Relaxed structures: In0.8125Al0.1875As/In0.25Al0.75As0.25Sb0.75 on In0.25Al0.75As0.25Sb0.75(001)

Each layer is strained to the substrate's lattice, and an alloy is one quasirandom cell.

Bulk In0.8125Al0.1875As, strained in its (001) plane (In0.8125Al0.1875As), relaxed in r2SCAN+rVV10:
{"group": "C2", "cell": {"a": 12.268, "b": 12.268, "c": 11.711, "beta": 90.0}, "sites": [["Al", "2a", 0, 0.7458, 0], ["Al", "4c", 0.0001, 0.5021, 0.2475], ["As", "4c", 0.1132, 0.625, 0.875], ["As", "4c", 0.1192, 0.6191, 0.3672], ["As", "4c", 0.1194, 0.3808, 0.1327], ["As", "4c", 0.1198, 0.3816, 0.6354], ["As", "4c", 0.12, 0.8684, 0.1149], ["As", "4c", 0.1253, 0.1254, 0.8775], ["As", "4c", 0.1256, 0.8745, 0.6225], ["As", "4c", 0.1259, 0.1251, 0.3748], ["In", "2a", 0, 0.2546, 0], ["In", "2b", 0, 0.2547, 0.5], ["In", "2b", 0, 0.7455, 0.5], ["In", "4c", 0.0004, 0.9976, 0.2475], ["In", "4c", 0.2456, 0.5002, 0.5007], ["In", "4c", 0.2458, 0.4999, 0.9998], ["In", "4c", 0.2478, 0.7497, 0.752], ["In", "4c", 0.248, 0.7502, 0.2472]]}

A superlattice of the two layers (22 Al, 32 As, 26 In and 16 Sb atoms), relaxed in r2SCAN:
96
Lattice="8.6748 0 0 0 8.6748 0 0 0 35.9444" pbc="T T T"
Al 4.394 4.369 0.616
In 4.352 8.633 0.583
In 8.613 4.382 0.785
In 8.666 8.617 0.794
As 2.309 4.34 2.009
As 6.355 4.459 2.178
As 6.439 8.548 2.247
As 2.236 8.67 2.167
In 2.242 2.217 3.596
In 6.442 2.19 3.603
In 2.239 6.456 3.606
Al 6.439 6.477 3.642
As 8.583 6.491 4.945
As 0.006 2.174 5.017
As 4.433 6.401 5.126
As 4.34 2.269 5.198
In 8.66 4.351 6.511
In 8.66 8.653 6.512
Al 4.355 4.35 6.554
In 4.349 8.656 6.555
As 2.266 4.348 7.925
As 6.411 4.336 7.949
As 2.169 8.67 8.034
As 6.505 0.002 8.06
In 2.21 2.204 9.515
In 6.47 2.206 9.521
In 2.209 6.477 9.507
In 6.467 6.471 9.513
As 8.669 2.173 10.982
As 0.001 6.503 10.955
As 4.349 2.262 11.116
As 4.337 6.418 11.092
Al 4.345 4.355 12.487
In 8.668 4.353 12.464
In 4.365 8.663 12.542
In 8.641 8.66 12.488
As 2.261 4.339 13.854
As 6.415 4.439 13.891
As 2.149 0.007 13.979
As 6.522 8.59 14.102
In 2.169 2.209 15.428
In 6.504 2.262 15.427
Al 6.499 6.431 15.388
In 2.169 6.475 15.419
As 4.454 6.402 16.807
As 8.553 6.384 16.831
As 4.335 2.282 16.934
As -0.001 2.293 16.961
In 4.447 8.646 18.244
Al 0.056 4.38 18.326
Al 4.283 4.38 18.26
In 8.54 8.642 18.302
As 2.207 4.465 19.673
Sb 6.469 4.333 19.802
Sb 2.189 8.573 19.828
As 6.454 0.004 19.951
Al 6.391 2.098 21.305
In 2.261 2.298 21.251
Al 2.284 6.379 21.284
Al 6.389 6.574 21.278
As 4.351 6.488 22.728
Sb 8.663 6.492 22.704
As 4.419 2.171 22.817
Sb 8.594 2.17 22.804
Al 4.385 4.351 24.113
Al 4.356 8.648 24.12
Al 8.639 4.363 24.276
Al 8.667 8.638 24.281
Sb 2.209 4.411 25.679
Sb 2.212 8.588 25.711
Sb 6.472 4.347 25.777
Sb 6.473 8.667 25.812
In 2.175 2.165 27.349
Al 2.183 6.495 27.336
Al 6.498 2.207 27.355
Al 6.497 6.472 27.351
Sb 4.341 6.422 28.882
Sb 8.674 6.44 28.9
Sb 8.594 2.246 29.005
Sb 4.419 2.263 28.98
In 4.445 8.651 30.545
Al 0.083 4.378 30.597
Al 4.261 4.374 30.56
In 8.54 8.648 30.651
As 2.203 4.427 31.978
Sb 6.479 4.353 32.064
Sb 2.211 8.598 32.172
As 6.428 8.664 32.282
Al 6.374 2.122 33.593
In 2.281 2.311 33.625
Al 2.307 6.356 33.569
Al 6.376 6.552 33.602
Sb 0.013 6.49 34.947
As 4.339 6.375 35.036
Sb 8.563 2.168 35.084
As 4.456 2.284 35.156
